Relaxed point defects in Ba3Sr4O7 (Immm)

Each is one defect in a periodic cell, named by the atoms that it adds and removes. Nearby atoms may have rearranged, and its site needn't be the most stable one. Unless it was free, the lattice is the bulk crystal's, which may come from another functional.

Ne in place of one Sr atom (Ba18NeO42Sr23, charge -2), relaxed in r2SCAN:
84
Lattice="-11.2887 0 0 -3.7629 -10.6728 0 -1.8815 -2.6682 13.2331" pbc="T T T"
Ba -7.524 -5.359 -0.001
O -7.506 -2.672 0.029
O -3.787 -2.669 0.028
O -7.53 -8.008 0.051
O -11.291 -2.671 0.057
O -11.095 -8.013 0.269
O -3.969 -7.997 0.26
Sr -5.643 -2.665 1.849
O -9.403 -10.704 1.933
O -5.642 -10.732 1.914
O -13.171 -10.646 1.924
Sr -13.171 -8 1.869
Sr -9.381 -8.004 1.926
Sr -5.666 -7.996 1.937
O -13.17 -5.361 1.937
O -9.406 -5.274 1.941
O -5.649 -5.302 1.946
Sr -9.423 -2.667 1.857
Sr -1.866 -2.662 1.858
O -11.293 -2.673 3.729
O -7.534 -2.667 3.739
O -3.759 -2.675 3.742
Ba -15.055 -10.674 3.819
Ba -11.292 -10.674 3.805
Ba -7.513 -10.688 3.827
O -11.3 -8.002 3.792
O -7.531 -8.002 3.819
O -3.759 -8.006 3.793
Ba -11.291 -5.338 3.827
Ba -3.759 -5.341 3.822
Ba -7.528 -5.322 3.851
Sr -13.168 -8.003 5.691
Sr -9.411 -7.987 5.686
Sr -5.645 -7.999 5.71
Sr -9.41 -2.666 5.688
Sr -5.643 -2.684 5.664
Sr -1.88 -2.674 5.684
O -13.193 -10.674 5.841
O -9.404 -10.681 5.805
O -5.624 -10.685 5.848
O -13.171 -5.328 5.87
O -9.418 -5.321 5.87
O -5.636 -5.341 5.869
O -7.524 -2.693 7.339
O -3.763 -2.703 7.344
O -11.293 -7.964 7.371
O -7.53 -7.98 7.367
O -3.762 -8.027 7.375
O -11.29 -2.639 7.356
Sr -11.287 -10.676 7.503
Sr -7.531 -10.67 7.516
Sr -15.048 -10.671 7.57
Sr -11.306 -5.343 7.575
Sr -7.526 -5.336 7.578
Sr -3.747 -5.328 7.575
O -12.913 -10.692 9.295
O -5.9 -10.66 9.304
Ba -13.236 -8.088 9.447
Ba -9.403 -8.035 9.377
O -13.171 -5.338 9.438
Ba -9.465 -2.622 9.444
Ba -5.646 -2.641 9.364
Ba -1.819 -2.593 9.441
O -9.411 -10.675 9.549
Ba -5.587 -8.056 9.454
O -9.372 -5.36 9.491
O -5.68 -5.314 9.492
Sr -11.321 -10.673 11.32
Sr -7.494 -10.666 11.316
O -11.294 -8.086 11.289
O -7.528 -7.983 11.295
O -3.756 -7.614 11.292
Sr -11.306 -5.422 11.333
Sr -7.526 -5.333 11.332
Sr -3.746 -5.248 11.328
O -11.296 -3.058 11.278
O -7.524 -2.676 11.278
O -3.761 -2.583 11.279
Ne -15.034 -10.681 11.361
Ba -16.871 -13.253 13.169
Ba -13.225 -13.272 13.159
Ba -9.413 -13.324 13.222
Ba -13.229 -8.096 13.173
Ba -5.587 -8.076 13.169

Ne in place of one Sr atom (Ba18NeO42Sr23), relaxed in r2SCAN:
84
Lattice="-11.2887 0 0 -3.7629 -10.6728 0 -1.8815 -2.6682 13.2331" pbc="T T T"
O -7.626 -7.997 0.04
Ba -11.305 -5.339 0.028
Ba -3.765 -5.305 0.04
Ba -3.715 -0.032 0.021
O -3.866 -8.008 0.066
Ba -7.521 -5.287 0.053
Ba -11.292 -0.042 0.074
O -9.373 -10.685 1.804
O -5.633 -5.357 1.945
Sr -5.621 -2.692 1.899
O -13.175 -10.651 1.966
O -5.587 -10.68 1.983
Sr -13.167 -8.024 2.009
Sr -9.384 -7.955 1.951
Sr -5.622 -8.009 1.982
O -13.173 -5.333 1.972
O -9.413 -5.343 1.955
Sr -9.398 -2.653 1.954
Sr -1.858 -2.676 1.97
Ba -11.132 -10.672 3.672
O -11.274 -7.989 3.696
O -7.568 -7.99 3.705
O -7.509 -2.672 3.679
O -3.791 -2.689 3.683
Ba -7.517 -10.68 3.819
O -3.769 -8.031 3.771
O -11.284 -2.642 3.751
Ba -11.279 -5.327 3.918
Ba -7.511 -5.318 3.898
Ba -3.744 -5.345 3.914
Ba -15.03 -10.675 4.072
O -12.698 -10.686 5.537
O -5.816 -10.649 5.724
Sr -9.361 -8.004 5.684
Sr -5.614 -2.657 5.67
Sr -1.805 -2.619 5.75
Sr -13.211 -8.073 5.792
Sr -5.583 -8.056 5.757
Sr -9.433 -2.593 5.786
O -9.334 -10.662 5.875
O -13.166 -5.379 5.867
O -9.364 -5.404 5.898
O -5.656 -5.243 5.884
O -13.537 -10.732 6.755
O -3.739 -2.595 7.349
O -11.279 -8.097 7.386
O -7.506 -7.996 7.375
O -3.767 -7.658 7.387
O -11.286 -3.026 7.375
O -7.51 -2.649 7.375
Sr -11.096 -10.674 7.461
Sr -7.394 -10.67 7.53
Sr -11.288 -5.413 7.54
Sr -7.482 -5.354 7.553
Sr -3.754 -5.258 7.561
Ne -14.643 -10.68 8.89
Ba -13.218 -7.981 9.344
Ba -9.443 -2.711 9.316
Ba -5.599 -8.09 9.353
Ba -9.383 -8.008 9.401
Ba -5.623 -2.64 9.39
Ba -1.844 -2.583 9.361
O -9.427 -5.257 9.543
O -9.65 -10.646 9.59
O -13.188 -5.433 9.55
O -5.697 -5.334 9.56
O -5.969 -10.683 9.749
O -11.279 -2.539 11.243
O -3.746 -8.184 11.269
O -11.328 -8.023 11.268
O -7.548 -7.957 11.326
Sr -11.313 -5.365 11.346
Sr -7.514 -5.356 11.321
Sr -3.773 -5.308 11.323
O -3.756 -2.755 11.292
O -7.556 -2.544 11.255
Sr -7.621 -10.656 11.418
Sr -11.192 -10.664 11.543
Sr -15.327 -10.685 11.569
O -13.277 -10.669 13.149
O -13.211 -5.343 13.226
O -9.476 -5.33 13.223
O -5.683 -5.341 13.224
Ba -9.419 -2.668 13.183

Ne in place of one Sr atom (Ba18NeO42Sr23, charge -1, atomic moments summing to 0.3 μB), loosely relaxed in r2SCAN:
84
Lattice="-11.2887 0 0 -3.7629 -10.6728 0 -1.8815 -2.6682 13.2331" pbc="T T T"
Ba -7.546 -10.614 0.013
O -7.661 -7.973 0.029
Ba -11.312 -5.41 0.01
Ba -3.793 -5.388 0.038
Ba -7.535 -5.327 0.009
O -11.343 -2.654 0.033
O -3.794 -2.653 0.002
O -7.527 -2.642 0.043
O -4.135 -7.949 0.278
O -11.17 -7.97 0.358
O -9.403 -10.681 1.94
O -5.649 -10.702 1.931
O -13.191 -10.631 1.933
Sr -13.179 -7.974 1.921
O -13.186 -5.355 1.938
O -9.441 -5.25 1.924
Sr -9.435 -2.623 1.866
Sr -5.656 -2.617 1.866
Sr -1.88 -2.627 1.865
Sr -9.403 -7.989 1.953
Sr -5.716 -7.983 2.001
O -5.647 -5.269 1.95
O -11.311 -2.64 3.735
O -7.545 -2.635 3.734
O -3.774 -2.647 3.746
Ba -7.508 -10.664 3.844
Ba -11.294 -10.639 3.788
O -11.333 -7.963 3.827
O -3.8 -7.97 3.816
Ba -15.055 -10.644 3.852
O -7.567 -7.962 3.851
Ba -11.295 -5.293 3.857
Ba -7.537 -5.276 3.862
Ba -3.756 -5.303 3.866
Sr -13.165 -7.977 5.687
Sr -5.636 -7.964 5.722
Sr -9.394 -7.934 5.695
Sr -5.627 -2.674 5.653
Sr -9.391 -2.623 5.69
Sr -1.87 -2.64 5.707
O -13.168 -10.649 5.842
O -9.374 -10.64 5.777
O -5.613 -10.659 5.891
O -13.169 -5.302 5.897
O -9.413 -5.302 5.885
O -5.641 -5.312 5.879
O -7.503 -2.655 7.327
Sr -11.16 -10.66 7.398
O -3.755 -8.009 7.405
O -11.291 -7.943 7.388
O -7.501 -7.948 7.413
O -3.765 -2.665 7.35
O -11.273 -2.624 7.365
Sr -7.524 -10.656 7.513
Sr -15.015 -10.638 7.587
Sr -11.291 -5.283 7.585
Sr -7.521 -5.294 7.583
Sr -3.747 -5.271 7.599
O -12.717 -10.646 9.075
O -6.022 -10.615 9.373
Ba -5.619 -8.071 9.413
Ba -13.154 -8.005 9.36
Ba -9.392 -8.005 9.392
Ba -5.658 -2.598 9.36
O -9.469 -10.644 9.537
O -13.225 -5.332 9.491
O -9.392 -5.308 9.487
O -5.657 -5.31 9.525
Ba -9.471 -2.613 9.46
Ba -1.789 -2.504 9.458
O -13.878 -10.586 9.985
Sr -11.362 -10.641 11.347
Sr -7.551 -10.634 11.347
O -11.335 -8.074 11.297
O -7.513 -7.953 11.31
Sr -7.516 -5.307 11.336
Sr -3.753 -5.115 11.343
O -11.319 -3.041 11.305
O -7.54 -2.631 11.282
O -3.768 -2.617 11.285
Sr -11.318 -5.39 11.356
Ne -15.393 -10.576 11.763
Ba -13.246 -13.226 13.154
Ba -5.599 -13.187 13.201
